Relaxed crystal structures

CrCl2·2H2O (C2/m), relaxed in r2SCAN+U+rVV10:
{"group": "C2/m", "cell": {"a": 7.378, "b": 8.361, "c": 3.713, "beta": 101.7}, "sites": [["Cr", "2a", 0, 0, 0], ["O", "4g", 0, 0.2415, 0], ["H", "8j", 0.0844, 0.3098, 0.1696], ["Cl", "4i", 0.2527, 0, 0.5222]]}

CrO(OH) (Cmc21), relaxed in r2SCAN+U+rVV10:
{"group": "Cmc2_1", "cell": {"a": 2.994, "b": 12.031, "c": 3.909}, "sites": [["Cr", "4a", 0, 0.6796, 0.25], ["O", "4a", 0, 0.291, 0.2485], ["O", "4a", 0, 0.0719, 0.2443], ["H", "4a", 0, 0.018, 0.4391]]}

CrO(OH) (Pmn21), relaxed in r2SCAN+U+rVV10:
{"group": "Pmn2_1", "cell": {"a": 2.946, "b": 4.323, "c": 4.868}, "sites": [["Cr", "2a", 0, 0.2355, 0], ["O", "2a", 0, 0.4876, 0.3545], ["O", "2a", 0, 0.0122, 0.6497], ["H", "2a", 0, 0.295, 0.4818]]}

Cr(OH)F2·H2O (Cmc21), relaxed in r2SCAN+U+rVV10:
{"group": "Cmc2_1", "cell": {"a": 3.85, "b": 10.199, "c": 7.389}, "sites": [["Cr", "4a", 0, 0.0003, 0], ["F", "4a", 0, 0.5075, 0.0034], ["F", "4a", 0, 0.9469, 0.2503], ["O", "4a", 0, 0.1892, 0.0706], ["O", "4a", 0, 0.8171, 0.9386], ["H", "8b", 0.2092, 0.2396, 0.0188], ["H", "4a", 0, 0.8044, 0.8068]]}

Cr(OH)F2·H2O (P21), relaxed in r2SCAN+U+rVV10:
{"group": "P2_1", "cell": {"a": 3.851, "b": 7.309, "c": 5.521, "beta": 111.84}, "sites": [["Cr", "2a", -0.0027, 0, -0.0081], ["F", "2a", 0.4976, 0.0007, -0.0064], ["F", "2a", 0.9373, 0.2518, 0.8818], ["O", "2a", 0.1924, 0.0765, 0.365], ["O", "2a", 0.7998, 0.923, 0.6325], ["H", "2a", 0.2099, 0.2158, 0.3849], ["H", "2a", 0.445, 0.0175, 0.4758], ["H", "2a", 0.9541, 0.9717, 0.5402]]}

Cr(OH)2F·H2O (P21), relaxed in r2SCAN+U+rVV10:
{"group": "P2_1", "cell": {"a": 5.034, "b": 6.009, "c": 5.94, "beta": 124.29}, "sites": [["Cr", "2a", -0.0069, 0, -0.0088], ["F", "2a", 0.7026, 0.2524, 0.9043], ["O", "2a", 0.2886, 0.2474, 0.0641], ["O", "2a", 0.1568, 0.0426, 0.3841], ["O", "2a", 0.8574, 0.9669, 0.6157], ["H", "2a", 0.3925, 0.2476, 0.9676], ["H", "2a", 0.175, 0.2107, 0.4101], ["H", "2a", 0.039, -0.0046, 0.4682], ["H", "2a", 0.6402, 1.0243, 0.4994]]}

CrRhO2(OH)2 (Pmc21), relaxed in r2SCAN+U+rVV10:
{"group": "Pmc2_1", "cell": {"a": 3.039, "b": 11.914, "c": 3.997}, "sites": [["Cr", "2b", 0.5, 0.1789, 0.25], ["Rh", "2a", 0, 0.6798, 0.2478], ["O", "2a", 0, 0.2884, 0.2467], ["O", "2b", 0.5, 0.7962, 0.2482], ["O", "2a", 0, 0.0712, 0.2452], ["O", "2b", 0.5, 0.5675, 0.2354], ["H", "2a", 0, 0.0172, 0.4366], ["H", "2b", 0.5, 0.5176, 0.4387]]}

Cr(OH)2F·H2O (P21), relaxed in r2SCAN+U+rVV10:
{"group": "P2_1", "cell": {"a": 3.868, "b": 7.425, "c": 5.534, "beta": 112.29}, "sites": [["Cr", "2a", 0.9975, 0, 0.9919], ["F", "2a", 0.4982, 0.0011, 0.9939], ["O", "2a", 0.9504, 0.252, 0.8662], ["O", "2a", 0.1944, 0.0803, 0.3667], ["O", "2a", 0.8014, 0.9204, 0.6298], ["H", "2a", 0.2147, 0.2179, 0.3806], ["H", "2a", 0.4454, 0.0211, 0.4747], ["H", "2a", 0.9559, 0.9714, 0.5417], ["H", "2a", 1.1018, 0.2543, 0.7616]]}

Cr(OH)Cl2·H2O (Cm), relaxed in r2SCAN+U+rVV10:
{"group": "Cm", "cell": {"a": 10.878, "b": 3.511, "c": 6.52, "beta": 124.02}, "sites": [["Cr", "2a", 0, 0, 0], ["Cl", "2a", 0.9385, 0.5, 0.7112], ["Cl", "2a", 0.0668, 0.5, 0.2926], ["O", "2a", 0.2065, 0, 0.0889], ["O", "2a", 0.8005, 0, 0.9205], ["H", "4b", 0.2407, 0.2174, 0.0319], ["H", "2a", 0.7283, 0, 0.7432]]}

Cr(OH)Br2·H2O (Cm), relaxed in r2SCAN+U+rVV10:
{"group": "Cm", "cell": {"a": 10.923, "b": 3.689, "c": 6.02, "beta": 113.53}, "sites": [["Cr", "2a", 0, 0, 0], ["O", "2a", 0.1584, 0, 0.9295], ["O", "2a", 0.8404, 0, 0.0827], ["H", "2a", 0.1348, 0, 0.7566], ["H", "4b", 0.2766, 0.2898, 0.0323], ["Br", "2a", 0.3977, 0, 0.6934], ["Br", "2a", 0.5982, 0, 0.3089]]}

Cr(OH)F2·H2O (Cc), relaxed in r2SCAN+U+rVV10:
{"group": "Cc", "cell": {"a": 3.852, "b": 10.216, "c": 7.303, "beta": 89.2}, "sites": [["Cr", "4a", 0, -0.0043, 0], ["F", "4a", -0.0006, 0.4972, 0.0008], ["F", "4a", -0.0012, 0.9404, 0.2519], ["O", "4a", 0.0054, 0.1831, 0.0772], ["O", "4a", 0.9845, 0.8157, 0.9232], ["H", "4a", 0.0042, 0.1931, 0.2171], ["H", "4a", 0.2027, 0.2374, 0.0191], ["H", "4a", 0.1834, 0.7682, 0.974]]}

CrO(OH) (Pnma), relaxed in r2SCAN+U+rVV10:
{"group": "Pbnm", "cell": {"a": 4.422, "b": 9.798, "c": 2.984}, "sites": [["Cr", "4c", 0.0451, 0.8608, 0.25], ["O", "4c", 0.6953, 0.194, 0.25], ["O", "4c", 0.2063, 0.0565, 0.25], ["H", "4c", 0.4195, 0.0951, 0.25]]}

CoCrO2(OH)2 (Pmc21), relaxed in r2SCAN:
{"group": "Pmc2_1", "cell": {"a": 2.898, "b": 12.015, "c": 3.847}, "sites": [["Cr", "2b", 0.5, 0.1869, 0.25], ["Co", "2a", 0, 0.6757, 0.251], ["O", "2a", 0, 0.2986, 0.2476], ["O", "2b", 0.5, 0.7827, 0.2485], ["O", "2a", 0, 0.0753, 0.2442], ["O", "2b", 0.5, 0.5736, 0.2425], ["H", "2a", 0, 0.0206, 0.4381], ["H", "2b", 0.5, 0.5225, 0.4473]]}
